Relaxed structures from a DFT study of an O vacancy near the interface of amorphous Al2O3 on bixbyite In2O3(001)

They can include metastable forms and reference structures, such as a clean host or a free molecule. Learned potentials proposed many of the starting structures, and made any amorphous part.

A periodic cell (Al88In96O275, charge +2), relaxed in HSE06:
459
Lattice="10.1571 10.1571 0 -10.1571 10.1571 0 0 0 26.5713" pbc="T T T"
O -3.714 3.993 0.175
O -3.712 14.152 0.18
O 1.949 4.505 0.256
O 1.953 14.66 0.265
O -6.285 9.49 0.359
O 3.867 9.495 0.369
In -7.473 7.782 0.941
In 2.685 7.781 0.947
In -2.287 2.694 1.116
In 0.085 4.959 1.067
In -2.549 7.761 1.138
In 7.605 7.764 1.145
In 0.216 9.841 1.071
In -2.284 12.849 1.11
In 0.085 15.122 1.067
In 0.214 19.997 1.07
In 2.707 2.796 1.23
In -4.865 10.733 1.239
In 5.294 10.734 1.248
In 2.713 12.952 1.241
In -4.804 5.437 1.263
In 5.353 5.44 1.27
O -0.843 1.244 2.104
O 1.196 6.431 2.142
O -3.845 9.096 2.132
O 6.306 9.096 2.144
O -0.845 11.4 2.1
O 1.196 16.59 2.14
O -5.971 14.212 2.241
O -6.151 6.798 2.328
O 4.195 14.208 2.251
O 4.006 6.809 2.355
O -8.441 9.172 2.415
O 1.715 9.17 2.431
O -1.415 4.137 2.481
O -3.364 6.349 2.527
O -1.083 8.668 2.474
O -6.497 11.502 2.548
O -1.412 14.294 2.477
O -3.364 16.507 2.534
O -1.084 18.826 2.476
O 3.671 11.503 2.567
O -3.661 11.889 2.624
O 6.5 11.891 2.635
O 1.374 3.631 2.682
O 1.384 13.792 2.69
In 2.645 5.245 3.308
In -2.34 10.283 3.311
In 7.83 10.288 3.316
In 2.654 15.41 3.305
In 0.476 7.759 3.636
In 0.492 17.925 3.635
In -0.177 2.675 3.67
In -4.638 7.768 3.661
In 5.518 7.767 3.676
In -5.249 12.83 3.744
In -0.183 12.841 3.661
In 4.922 12.842 3.761
In -7.491 10.314 3.987
In 2.662 10.321 3.991
In -2.358 15.385 4.048
In -2.365 5.229 4.05
O 1.349 1.706 4.837
O -1.049 6.814 4.806
O -6.147 8.728 4.761
O 4.017 8.736 4.835
O 1.342 11.861 4.818
O -3.716 13.836 4.807
O 6.444 13.837 4.835
O -1.037 16.966 4.79
O 3.65 4.13 4.906
O 1.723 6.36 4.883
O -3.366 9.196 4.856
O 6.795 9.199 4.851
O -1.425 11.44 4.854
O 8.747 11.432 4.872
O 3.668 14.301 4.925
O 1.738 16.518 4.878
O -3.834 6.439 5.236
O 6.324 6.443 5.247
O -8.9 9.112 5.208
O 1.262 9.118 5.223
O -0.95 4.039 5.254
O -6.058 11.497 5.28
O 4.096 11.492 5.302
O -0.955 14.196 5.258
In 0.163 0.502 6.213
In -2.365 2.704 6.218
In 2.685 2.707 6.221
In 0.148 5.589 6.209
In -7.48 7.778 6.21
In -2.408 7.786 6.201
In 2.645 7.783 6.206
In 7.793 7.791 6.172
In -4.928 9.97 6.203
In 5.256 9.986 6.201
In 0.117 10.665 6.178
In -2.39 12.858 6.212
In 2.676 12.885 6.195
In -4.933 15.022 6.196
In 5.228 15.058 6.24
In 0.164 15.753 6.206
O 4.064 6.398 7.132
O 1.264 4.065 7.214
O -6.057 6.423 7.205
O -0.971 9.13 7.171
O -3.821 11.526 7.18
O 6.36 11.511 7.197
O 1.276 14.222 7.196
O -0.967 19.291 7.176
O -6.511 9.2 7.545
O 1.673 11.467 7.524
O -3.37 14.288 7.549
O -1.422 16.53 7.546
O -1.035 1.74 7.644
O -3.359 4.122 7.556
O -1.42 6.371 7.554
O -3.741 8.76 7.63
O 6.437 8.755 7.59
O -8.438 11.454 7.586
O -1.053 11.897 7.626
O 1.339 16.977 7.646
O 1.339 6.839 7.651
O 3.702 9.169 7.729
O -6.139 13.845 7.683
O 4.016 13.778 7.721
In 2.664 5.255 8.423
In -2.403 10.335 8.397
In 7.779 10.343 8.401
In 2.687 15.408 8.435
In 4.962 7.636 8.556
In -5.293 7.798 8.749
In -0.212 7.795 8.743
In 0.462 12.908 8.726
In 0.506 2.718 8.758
In -4.59 12.867 8.768
In 5.59 12.852 8.757
In -0.204 17.95 8.75
In 2.542 10.369 9.011
In -2.391 5.26 9.081
In -7.478 10.331 9.098
In -2.381 15.402 9.073
O -3.733 6.825 9.832
O 6.4 6.833 9.82
O -1.031 3.692 9.86
O 3.642 6.579 9.932
O 1.438 8.772 9.883
O -1.376 9.227 9.916
O 8.71 9.226 9.926
O -3.359 11.456 9.934
O -6.141 11.899 9.928
O -1.053 13.843 9.864
O 1.317 18.937 9.886
O 1.733 4.193 10
O 6.796 11.482 9.955
O 4.002 11.615 9.952
O 1.711 14.273 9.967
O 3.633 16.553 9.961
O 1.25 1.394 10.348
O -3.802 4.06 10.292
O -0.934 6.46 10.328
O -6.08 9.16 10.311
O 1.218 11.544 10.313
O -3.805 14.253 10.292
O -0.987 16.608 10.318
In 2.684 2.694 11.347
In -2.348 2.753 11.281
In 0.122 4.877 11.313
In -4.92 5.608 11.276
In 5.237 5.628 11.289
In -7.481 7.835 11.299
In -2.433 7.8 11.272
In 7.714 7.815 11.261
In 0.103 10.042 11.315
In -4.968 10.693 11.315
In 2.646 12.838 11.346
In -2.394 12.892 11.278
In 0.125 15.058 11.292
In 0.119 20.172 11.295
In 2.5 7.682 11.365
In 5.267 10.875 11.441
O 6.17 9.174 12.122
O 4.121 14.173 12.139
O -3.862 9.148 12.206
O -6.045 14.237 12.165
O 1.216 16.605 12.332
O -0.99 1.378 12.361
O 1.169 6.411 12.446
O -0.997 11.559 12.374
O -1.406 4.135 12.637
O -3.363 6.368 12.592
O -1.073 8.796 12.612
O 1.708 9.219 12.583
O -3.753 11.979 12.621
O -1.44 14.317 12.619
O -3.404 16.59 12.595
O -1.101 18.949 12.618
O 1.345 3.651 12.745
O -6.137 6.869 12.672
O 3.967 6.88 12.666
O -8.501 9.198 12.656
O 6.468 12.046 12.698
O 1.327 13.829 12.714
O -6.545 11.467 12.83
O 3.627 11.495 12.838
In 2.713 5.239 13.448
In -2.505 10.306 13.431
In 7.676 10.29 13.436
In 2.709 15.444 13.372
In 0.321 7.8 13.833
In 0.373 17.913 13.791
In -0.167 2.711 13.917
In -4.644 7.737 13.926
In -5.241 12.864 13.862
In -0.194 12.939 13.913
In 4.899 12.923 13.922
In 5.449 7.739 13.953
In -2.316 15.492 14.143
In -2.311 5.3 14.156
In -7.601 10.212 14.284
In 2.514 10.263 14.284
O 3.792 4.168 14.822
O 6.955 8.936 14.826
O 3.762 14.41 14.797
O -1.271 17.165 14.84
O -1.267 6.967 14.871
O -3.171 8.948 14.86
O -5.99 9.043 14.966
O 4.133 9.078 14.953
O 1.042 1.387 15.069
O -3.473 3.576 15.104
O 1.045 11.687 15.069
O -3.45 13.723 15.083
O -4.061 6.132 15.246
O 6.06 6.117 15.227
O -1.505 11.304 15.19
O 8.655 11.267 15.189
O -4.364 11.386 15.2
O 5.789 11.395 15.2
O 2.124 16.457 15.235
O -0.855 4.111 15.324
O 2.241 6.27 15.338
O 0.987 9.099 15.277
O -0.834 14.372 15.312
O 1.089 19.053 15.432
Al -2.929 12.159 15.798
Al 7.239 12.159 15.789
Al 7.978 8.084 15.938
Al -2.167 8.072 15.951
Al -0.026 0.162 16.094
Al -5.382 10.273 16.087
Al 4.746 10.301 16.081
Al -0.063 10.388 16.06
O -6.831 11.286 16.238
O 3.317 11.34 16.215
Al -4.122 4.753 16.293
Al 3.077 4.831 16.323
Al -4.124 14.884 16.265
Al 3.033 15.106 16.283
O 1.576 3.822 16.391
O 1.577 14.06 16.434
Al 1.912 2.057 16.732
Al 0.008 4.679 16.728
Al 1.894 12.276 16.705
Al 0.028 14.948 16.721
Al 1.655 17.461 16.665
Al 1.709 7.054 16.851
O -1.019 9.062 16.907
O -1.043 19.22 16.912
O -5.513 14.213 17.129
O 4.612 14.261 17.11
O 0.09 6.401 17.184
O 0.086 16.678 17.184
O 7.037 7.592 17.337
O -2.679 4.86 17.409
O -3.09 7.586 17.356
O -2.702 15.031 17.395
O 0.63 1.058 17.532
O 0.63 11.234 17.512
O -4.577 9.884 17.578
O 5.546 9.886 17.571
O -2.865 12.216 17.56
O 7.281 12.206 17.551
O 2.839 16.295 17.631
O 2.848 5.963 17.742
O 1.463 8.416 17.987
O 1.451 18.659 18.022
O -0.401 3.879 18.332
O -0.41 14.099 18.309
Al -2.17 3.437 18.439
Al -2.545 6.314 18.409
Al -0.313 8.181 18.355
Al -2.166 13.625 18.422
Al -2.577 16.481 18.398
Al -0.305 18.295 18.356
O 2.455 2.774 18.459
O 2.438 12.929 18.455
Al -4.297 8.283 18.582
Al 5.835 8.287 18.569
Al -5.98 13.343 18.588
Al 4.157 13.36 18.556
Al -3.651 10.961 18.723
Al 6.483 10.963 18.713
O 4.121 7.963 18.947
O -6.011 7.989 18.975
Al -7.555 8.709 19.345
Al 2.584 8.688 19.342
Al -9.402 10.847 19.278
Al 0.769 10.891 19.259
Al 1.089 13.761 19.338
Al 1.106 3.571 19.375
O -3.932 6.588 19.399
O 6.194 6.58 19.392
O -1.239 6.973 19.443
O -5.152 11.946 19.384
O 4.988 11.96 19.365
Al 3.348 16.373 19.396
O -1.269 17.114 19.442
Al 3.394 6.197 19.464
O -3.321 9.398 19.587
O 6.8 9.401 19.586
O -0.399 9.557 19.59
O -0.432 19.691 19.6
O -3.238 3.902 19.726
O 4.303 4.539 19.692
O 2.453 10.4 19.74
O -3.228 14.055 19.73
O 4.285 14.721 19.652
O -7.7 10.414 19.765
O -2.442 11.597 20.043
O 7.7 11.601 20.024
O 0.311 2.175 20.182
O 0.3 12.366 20.157
O 1.88 15.049 20.232
O 1.892 4.846 20.299
O 2.115 7.306 20.311
O 2.116 17.486 20.304
Al -4.211 5.316 20.599
Al 8.225 9.835 20.65
Al -4.203 15.46 20.605
Al -1.91 9.839 20.656
Al -6.22 11.159 20.788
Al 3.93 11.171 20.77
Al -3.657 12.718 20.933
Al 6.493 12.725 20.923
O -5.864 6.263 21.209
O 4.297 6.27 21.218
Al -1.58 6.788 21.255
Al -1.587 16.945 21.253
Al 3.7 4.219 21.448
Al 3.698 14.4 21.414
O -7.05 12.621 21.528
O 3.1 12.635 21.502
Al -0.878 2.265 21.579
Al -0.882 12.428 21.566
Al 1.671 16.324 21.637
O -2.837 5.679 21.73
Al 1.673 6.154 21.659
O -4.615 11.383 21.744
O 5.534 11.388 21.732
O -2.84 15.835 21.734
O -2.247 8.377 21.795
O 7.892 8.375 21.792
O -6.413 9.501 21.782
O 3.737 9.504 21.777
O -4.695 14.103 21.811
O 5.454 14.106 21.791
O -0.096 6.118 22.003
O -0.963 10.695 22.009
O 9.172 10.691 22.013
O -0.097 16.281 21.996
O -2.389 2.947 22.106
O -2.388 13.102 22.117
Al -6.162 7.719 22.193
Al 3.993 7.726 22.206
O 0.158 3.393 22.51
O 0.155 13.553 22.499
O 2.517 4.665 22.727
O 2.496 14.833 22.674
Al 1.832 2.85 22.828
Al 1.833 13.024 22.811
O 2.413 7.345 22.874
O 2.411 17.507 22.866
O -8.663 11.128 22.953
O 1.503 11.142 22.952
Al -3.208 4.243 23.086
Al -3.207 14.396 23.096
Al -7.216 10.157 23.211
Al 2.947 10.171 23.209
Al -3.207 8.31 23.337
Al 6.946 8.31 23.34
Al 0.006 0.08 23.402
Al -0.188 4.961 23.405
Al 0.019 10.245 23.404
Al -0.183 15.121 23.396
O -4.924 7.739 23.482
O 5.23 7.74 23.491
Al -4.422 11.355 23.489
Al 5.736 11.359 23.478
O 0.131 8.586 23.966
O -3.248 10.033 23.983
O 6.904 10.035 23.982
O 0.124 18.737 23.963
O -6.044 11.084 24.132
O 4.12 11.092 24.133
O -1.715 4.692 24.167
O -4.019 5.397 24.177
O -3.986 12.894 24.182
O 6.172 12.897 24.174
O -1.71 14.855 24.167
O -4.018 15.554 24.186
O -2.194 7.409 24.438
O -2.199 17.569 24.443
Al 1.775 7.714 24.549
Al 1.769 17.864 24.541
O 1.656 3.143 24.606
O 0.872 5.878 24.563
O 1.659 13.319 24.594
O 0.875 16.036 24.559
O -7.65 9.355 24.665
O 2.513 9.363 24.661
O -0.664 1.058 24.784
O -0.656 11.22 24.785
Al -5.317 6.361 24.893
Al 4.84 6.361 24.904
Al 2.33 4.858 25.139
Al -2.649 5.837 25.24
Al 2.331 15.026 25.155
Al -2.646 15.994 25.244
O 4.113 4.599 25.309
O 4.112 14.753 25.298
Al -0.691 7.797 25.401
Al -2.221 10.515 25.376
Al 7.929 10.514 25.378
Al -0.695 17.956 25.404
O 3.152 6.832 25.473
O 3.149 16.979 25.465
Al 0.468 2.253 25.581
Al 0.477 12.421 25.576
Al -4.889 13.437 25.587
Al 5.268 13.435 25.58
Al -6.927 10.639 25.755
Al 3.234 10.643 25.757
O -4.119 6.728 26.295
O 6.036 6.731 26.305
O 0.892 8.094 26.341
O -1.531 9.162 26.322
O 8.621 9.162 26.325
O 0.887 18.245 26.338
O -5.94 12.171 26.44
O 4.22 12.172 26.446
O -1.355 6.358 26.541
O -8.567 11.333 26.541
O -3.201 11.321 26.53
O 1.595 11.342 26.54
O 6.953 11.322 26.535
O -1.357 16.517 26.544
O -0.572 3.223 26.567
O -0.566 13.386 26.566

A periodic cell (Al88In96O275, charge +1, net moment 1 μB), relaxed in HSE06:
459
Lattice="10.1571 10.1571 0 -10.1571 10.1571 0 0 0 26.5713" pbc="T T T"
O -3.715 3.992 0.177
O -3.715 14.153 0.175
O 1.947 4.5 0.26
O 1.949 14.654 0.26
O -6.286 9.491 0.358
O 3.868 9.494 0.367
In -7.474 7.782 0.946
In 2.682 7.783 0.952
In -2.287 2.692 1.12
In 0.084 4.956 1.08
In -2.548 7.761 1.144
In 7.609 7.763 1.147
In 0.214 9.841 1.075
In -2.287 12.849 1.115
In 0.086 15.116 1.075
In 0.214 19.998 1.072
In 2.709 2.793 1.238
In -4.865 10.733 1.243
In 5.293 10.734 1.25
In 2.713 12.951 1.243
In -4.802 5.438 1.27
In 5.354 5.441 1.272
O -0.843 1.244 2.103
O 1.196 6.431 2.144
O -3.844 9.096 2.134
O 6.31 9.096 2.138
O -0.845 11.4 2.102
O 1.198 16.589 2.14
O -5.969 14.21 2.241
O 4.193 14.207 2.249
O -6.149 6.798 2.33
O 4.007 6.805 2.346
O -8.44 9.172 2.414
O 1.715 9.171 2.427
O -1.416 4.135 2.484
O -3.36 6.348 2.529
O -1.082 8.667 2.476
O -1.414 14.292 2.479
O -3.361 16.506 2.53
O -1.081 18.825 2.475
O -6.496 11.501 2.55
O 3.668 11.503 2.563
O -3.661 11.888 2.626
O 6.499 11.89 2.634
O 1.373 3.633 2.684
O 1.378 13.791 2.688
In 2.649 5.246 3.315
In -2.337 10.282 3.32
In 7.83 10.286 3.321
In 2.655 15.406 3.313
In 0.479 7.76 3.645
In 0.491 17.921 3.641
In -0.177 2.674 3.679
In -4.634 7.767 3.668
In 5.521 7.768 3.675
In -0.18 12.836 3.673
In -5.246 12.833 3.754
In 4.919 12.841 3.766
In -7.489 10.313 3.992
In 2.664 10.319 3.995
In -2.364 5.227 4.059
In -2.359 15.383 4.053
O 1.351 1.703 4.837
O -1.048 6.811 4.807
O -6.147 8.726 4.761
O 4.015 8.734 4.808
O 6.797 9.194 4.849
O 1.346 11.859 4.829
O -3.713 13.834 4.814
O 6.444 13.837 4.834
O -1.038 16.963 4.793
O 3.655 4.131 4.908
O 1.727 6.36 4.884
O -3.365 9.192 4.857
O -1.417 11.434 4.861
O 8.749 11.432 4.87
O 3.664 14.297 4.923
O 1.737 16.516 4.879
O -3.834 6.438 5.238
O 6.327 6.439 5.239
O -8.898 9.111 5.207
O 1.26 9.115 5.219
O -0.949 4.037 5.258
O -6.055 11.493 5.279
O 4.098 11.491 5.295
O -0.951 14.192 5.258
In 0.163 0.499 6.218
In -2.369 2.7 6.226
In 2.688 2.705 6.226
In 0.154 5.588 6.218
In -7.479 7.776 6.214
In -2.404 7.782 6.208
In 2.657 7.782 6.213
In 7.786 7.785 6.184
In -4.926 9.968 6.208
In 5.251 9.979 6.205
In 0.133 10.659 6.201
In -2.384 12.853 6.221
In 2.681 12.874 6.214
In -4.929 15.032 6.212
In 5.225 15.056 6.245
In 0.165 15.746 6.214
O 1.27 4.059 7.21
O -6.057 6.429 7.205
O 4.084 6.411 7.153
O -0.972 9.125 7.177
O -3.817 11.521 7.183
O 6.356 11.513 7.19
O 1.274 14.213 7.205
O -0.964 19.284 7.175
O -6.51 9.201 7.545
O -1.417 16.523 7.547
O -1.033 1.733 7.641
O -3.358 4.121 7.559
O -1.419 6.367 7.555
O -3.743 8.756 7.628
O 6.434 8.75 7.593
O -8.435 11.447 7.586
O 1.692 11.451 7.555
O -1.046 11.89 7.633
O -3.362 14.282 7.551
O 1.342 16.973 7.645
O 1.342 6.831 7.653
O 3.686 9.176 7.671
O -6.132 13.834 7.679
O 4.021 13.796 7.704
In 2.675 5.249 8.43
In -2.401 10.329 8.403
In 7.772 10.333 8.403
In 2.686 15.403 8.44
In 4.934 7.684 8.619
In 0.477 12.887 8.746
In 0.505 2.712 8.76
In -5.292 7.796 8.752
In -0.207 7.789 8.755
In -4.585 12.863 8.772
In 5.583 12.851 8.768
In -0.2 17.945 8.754
In -2.391 5.254 9.087
In -7.476 10.326 9.103
In 2.596 10.354 9.058
In -2.375 15.396 9.078
O -3.737 6.825 9.835
O 6.416 6.824 9.822
O -1.034 3.68 9.863
O 3.648 6.513 9.939
O 1.399 8.775 9.897
O -1.397 9.219 9.928
O 8.722 9.217 9.926
O -3.36 11.449 9.938
O 6.797 11.462 9.947
O 4.01 11.724 9.942
O -6.139 11.893 9.929
O -1.047 13.831 9.87
O 1.326 18.928 9.887
O 1.727 4.163 9.989
O 1.713 14.275 9.98
O 3.634 16.549 9.963
O 1.253 1.381 10.349
O -3.797 4.061 10.296
O -0.951 6.449 10.327
O -6.074 9.157 10.315
O 1.225 11.536 10.34
O -3.794 14.238 10.294
O -0.969 16.597 10.32
In -2.361 2.733 11.28
In 2.683 2.689 11.344
In 0.13 4.88 11.302
In -4.915 5.606 11.277
In 5.25 5.619 11.283
In -7.477 7.829 11.301
In -2.432 7.798 11.278
In 7.729 7.798 11.263
In 0.104 10.025 11.32
In -4.965 10.694 11.322
In -2.387 12.882 11.284
In 0.133 15.043 11.303
In 0.121 20.167 11.296
In 2.588 7.759 11.352
In 5.23 10.775 11.392
In 2.659 12.833 11.354
O -3.865 9.145 12.217
O 6.222 9.145 12.163
O -6.034 14.221 12.16
O 4.126 14.18 12.151
O 1.226 16.593 12.343
O -0.986 1.377 12.368
O 1.209 6.428 12.375
O -0.998 11.542 12.383
O -1.407 4.129 12.634
O -3.363 6.368 12.595
O -1.067 8.782 12.633
O -3.751 11.977 12.629
O -1.419 14.293 12.63
O -3.374 16.555 12.594
O -1.084 18.942 12.621
O 1.347 3.655 12.74
O -6.134 6.869 12.677
O 4.006 6.882 12.671
O -8.49 9.196 12.654
O 1.675 9.206 12.652
O 6.438 11.998 12.66
O 1.34 13.81 12.742
O -6.542 11.472 12.838
O 3.622 11.474 12.85
In 2.721 5.252 13.404
In -2.502 10.296 13.439
In 7.679 10.289 13.428
In 2.723 15.434 13.379
In 0.361 7.761 13.819
In 0.381 17.912 13.788
In -0.168 2.729 13.917
In -4.646 7.741 13.927
In 5.493 7.736 13.941
In -5.243 12.881 13.866
In -0.178 12.895 13.922
In 4.911 12.904 13.89
In -2.298 15.473 14.146
In -2.301 5.308 14.15
In -7.6 10.219 14.281
In 2.552 10.221 14.298
O 3.809 4.224 14.813
O 6.977 8.944 14.843
O 3.795 14.404 14.803
O -1.253 17.149 14.844
O -1.26 6.98 14.863
O -3.18 8.949 14.873
O -5.993 9.049 14.972
O 4.162 9.051 14.983
O 1.049 1.405 15.069
O -3.454 3.57 15.095
O 1.046 11.571 15.072
O -3.448 13.724 15.087
O -4.054 6.136 15.243
O 6.097 6.131 15.236
O -1.491 11.281 15.202
O 8.665 11.277 15.192
O -4.358 11.393 15.202
O 5.794 11.397 15.207
O 2.135 16.438 15.245
O -0.827 4.158 15.322
O 2.158 6.277 15.256
O -0.827 14.328 15.322
O 1.093 8.913 15.426
O 1.094 19.058 15.426
Al -2.914 12.156 15.796
Al 7.245 12.156 15.792
Al 7.993 8.073 15.939
Al -2.169 8.068 15.953
Al -0.02 0.168 16.088
Al -5.382 10.284 16.085
Al -0.029 10.332 16.091
Al 4.77 10.293 16.091
O -6.824 11.308 16.236
O 3.328 11.314 16.237
Al -4.129 4.745 16.269
Al 3.053 4.909 16.294
Al -4.131 14.891 16.259
Al 3.041 15.082 16.283
O 1.59 3.856 16.405
O 1.586 14.02 16.409
Al 1.914 2.08 16.721
Al 0.04 4.755 16.717
Al 1.673 7.261 16.691
Al 1.907 12.244 16.723
Al 0.04 14.924 16.717
Al 1.659 17.441 16.67
O -1.023 9.054 16.916
O -1.028 19.217 16.91
O -5.53 14.247 17.122
O 4.62 14.251 17.114
O 0.103 6.486 17.183
O 0.092 16.656 17.182
O 7.055 7.6 17.346
O -2.697 4.874 17.4
O -3.1 7.596 17.361
O -2.7 15.031 17.393
O 0.636 1.066 17.524
O 0.634 11.224 17.527
O 2.844 6.099 17.649
O -4.589 9.892 17.584
O 5.568 9.893 17.583
O -2.863 12.216 17.56
O 7.297 12.214 17.557
O 2.835 16.268 17.638
O 1.46 8.48 18.022
O 1.455 18.646 18.019
O -0.399 3.925 18.312
O -0.401 14.088 18.311
Al -2.163 3.465 18.419
Al -2.566 6.319 18.409
Al -0.298 8.14 18.36
Al -2.165 13.627 18.417
Al -2.567 16.48 18.397
Al -0.302 18.298 18.356
O 2.45 2.774 18.457
O 2.448 12.931 18.457
Al -4.307 8.291 18.582
Al 5.85 8.292 18.578
Al -5.988 13.356 18.567
Al 4.166 13.36 18.561
Al -3.655 10.968 18.722
Al 6.502 10.97 18.721
O -6.02 7.985 18.971
O 4.138 7.988 18.97
Al 1.096 3.586 19.349
Al -7.561 8.707 19.347
Al -9.398 10.86 19.268
Al 0.759 10.863 19.27
Al 1.093 13.745 19.346
Al 3.357 6.213 19.406
O -3.945 6.595 19.407
O 6.21 6.592 19.395
O -1.252 6.954 19.447
Al 2.597 8.707 19.352
O -5.153 11.965 19.379
O 5.003 11.968 19.376
Al 3.348 16.37 19.397
O -1.259 17.114 19.443
O -3.34 9.406 19.597
O 6.818 9.406 19.593
O -0.418 9.539 19.601
O -0.421 19.697 19.598
O -3.226 3.907 19.725
O 4.289 4.562 19.661
O -3.227 14.063 19.724
O 4.288 14.723 19.655
O -7.701 10.415 19.761
O 2.456 10.416 19.761
O -2.445 11.6 20.043
O 7.711 11.602 20.041
O 0.301 2.19 20.16
O 1.882 4.878 20.247
O 0.299 12.351 20.16
O 1.882 15.037 20.242
O 2.115 7.323 20.309
O 2.111 17.481 20.304
Al -4.213 5.316 20.601
Al -4.212 15.472 20.596
Al -1.919 9.835 20.656
Al 8.237 9.835 20.655
Al -6.225 11.171 20.778
Al 3.93 11.175 20.777
Al -3.666 12.726 20.923
Al 6.49 12.728 20.922
O -5.872 6.261 21.215
O 4.29 6.265 21.212
Al -1.586 6.785 21.256
Al -1.588 16.943 21.252
Al 3.694 4.242 21.42
Al 3.692 14.404 21.417
O -7.056 12.636 21.51
O 3.1 12.639 21.508
Al -0.893 2.266 21.559
Al 1.671 6.163 21.642
Al -0.893 12.424 21.559
Al 1.669 16.322 21.64
O -2.844 5.678 21.735
O -4.624 11.389 21.738
O 5.532 11.39 21.737
O -2.846 15.837 21.732
O -2.255 8.374 21.796
O 7.899 8.374 21.795
O -6.416 9.502 21.78
O 3.741 9.503 21.78
O -4.705 14.108 21.792
O 5.451 14.107 21.791
O -0.097 6.121 22
O -0.973 10.694 22.013
O 9.182 10.694 22.012
O -0.099 16.278 21.996
O -2.396 2.947 22.111
O -2.396 13.105 22.111
Al -6.166 7.721 22.195
Al 3.992 7.722 22.195
O 0.149 3.393 22.493
O 0.149 13.549 22.494
O 2.494 4.676 22.685
O 2.491 14.834 22.683
Al 1.826 2.862 22.81
Al 1.826 13.02 22.809
O 2.41 7.35 22.87
O 2.407 17.509 22.867
O -8.658 11.137 22.951
O 1.502 11.137 22.951
Al -3.209 4.244 23.088
Al -3.211 14.402 23.087
Al -7.214 10.162 23.209
Al 2.946 10.164 23.21
Al -3.211 8.309 23.339
Al 6.946 8.31 23.338
Al 0.012 0.088 23.403
Al -0.183 4.959 23.398
Al 0.014 10.246 23.404
Al -0.185 15.117 23.396
O -4.928 7.738 23.484
O 5.229 7.74 23.485
Al -4.423 11.359 23.483
Al 5.735 11.359 23.481
O 0.128 8.587 23.966
O -3.251 10.035 23.981
O 6.905 10.035 23.981
O 0.124 18.743 23.964
O -6.042 11.087 24.131
O 4.118 11.088 24.134
O -1.711 4.696 24.165
O -4.019 5.397 24.181
O -3.99 12.899 24.175
O 6.169 12.897 24.176
O -1.713 14.855 24.163
O -4.021 15.555 24.182
O -2.197 7.412 24.441
O -2.2 17.569 24.442
Al 1.772 7.712 24.546
Al 1.769 17.868 24.543
O 1.646 3.162 24.591
O 0.871 5.882 24.56
O 1.65 13.317 24.591
O 0.871 16.037 24.559
O -7.649 9.359 24.662
O 2.511 9.361 24.664
O -0.662 1.064 24.783
O -0.659 11.221 24.784
Al -5.318 6.359 24.897
Al 4.837 6.36 24.899
Al 2.327 15.024 25.149
Al 2.325 4.868 25.15
Al -2.647 5.837 25.242
Al -2.649 15.994 25.243
O 4.106 4.596 25.293
O 4.109 14.751 25.293
Al -0.693 7.798 25.403
Al -2.224 10.516 25.377
Al 7.931 10.516 25.378
Al -0.695 17.955 25.402
O 3.148 6.827 25.471
O 3.148 16.981 25.465
Al 0.47 2.263 25.577
Al 0.473 12.42 25.579
Al -4.892 13.439 25.582
Al 5.266 13.436 25.583
Al -6.926 10.642 25.754
Al 3.232 10.642 25.758
O -4.122 6.726 26.297
O 6.032 6.728 26.299
O 0.89 8.093 26.341
O -1.533 9.163 26.322
O 8.623 9.164 26.322
O 0.889 18.246 26.335
O -5.94 12.173 26.439
O 4.218 12.172 26.444
O -1.356 6.359 26.542
O -8.565 11.341 26.534
O -3.204 11.323 26.529
O 1.593 11.341 26.539
O 6.953 11.323 26.533
O -1.358 16.517 26.542
O -0.573 3.227 26.567
O -0.571 13.385 26.566
